Relaxed surfaces of CuGaPt2 (P4/mmm)

Miller indices refer to the conventional cell with roughly a = 4.0 Å, c = 3.5 Å. A slab's termination, or an adsorbate's site, needn't be the most stable one. Unless it was free, the lattice is the bulk crystal's, which may come from another functional.

A (111) slab with H added as an adsorbate (Cu4Ga4HPt8), relaxed in RPBE with the first 8 atoms held:
17
Lattice="5.4202 0 0 2.4293 4.8453 0 0 0 20.9397" pbc="T T F"
Cu 7.656 4.726 5.742
Ga 3.748 2.313 5.757
Pt 6.436 2.295 5.995
Pt 4.936 4.724 5.995
Pt 4.258 0.94 8.046
Pt 2.749 3.385 8.046
Ga 1.52 0.938 8.164
Cu 5.444 3.36 8.21
Cu 2.976 1.837 10.264
Ga 6.888 4.252 10.293
Pt 5.674 1.811 10.376
Pt 4.161 4.261 10.376
Pt 3.387 0.43 12.524
Pt 1.902 2.838 12.524
Ga 4.569 2.821 12.625
Cu 0.694 0.43 12.69
H 7.081 4.372 13.483

A (111) slab with S added as an adsorbate (Cu4Ga4Pt8S), relaxed in RPBE with the first 8 atoms held:
17
Lattice="5.4202 0 0 2.4293 4.8453 0 0 0 20.9397" pbc="T T F"
Cu 7.656 4.726 5.742
Ga 3.748 2.313 5.757
Pt 6.436 2.295 5.995
Pt 4.936 4.724 5.995
Pt 4.258 0.94 8.046
Pt 2.749 3.385 8.046
Ga 1.52 0.938 8.164
Cu 5.444 3.36 8.21
Cu 2.985 1.842 10.288
Ga 6.91 4.265 10.33
Pt 5.704 1.819 10.369
Pt 4.182 4.284 10.369
Ga 4.446 2.744 12.495
Pt 3.289 0.354 12.596
Pt 1.791 2.781 12.596
Cu 0.67 0.413 12.76
S 7.137 4.406 14.307

A (111) slab with S added as an adsorbate (Cu4Ga4Pt8S), relaxed in RPBE with the first 8 atoms held:
17
Lattice="5.4202 0 0 2.4293 4.8453 0 0 0 20.9397" pbc="T T F"
Cu 7.656 4.726 5.742
Ga 3.748 2.313 5.757
Pt 6.436 2.295 5.995
Pt 4.936 4.724 5.995
Pt 4.258 0.94 8.046
Pt 2.749 3.385 8.046
Ga 1.52 0.938 8.164
Cu 5.444 3.36 8.21
Cu 2.954 1.856 10.204
Ga 6.912 4.249 10.269
Pt 5.672 1.831 10.411
Pt 4.148 4.245 10.415
Pt 3.474 0.499 12.356
Pt 1.843 2.831 12.498
Cu 0.729 0.485 12.749
Ga 4.732 2.829 12.756
S 3.17 3.67 14.275
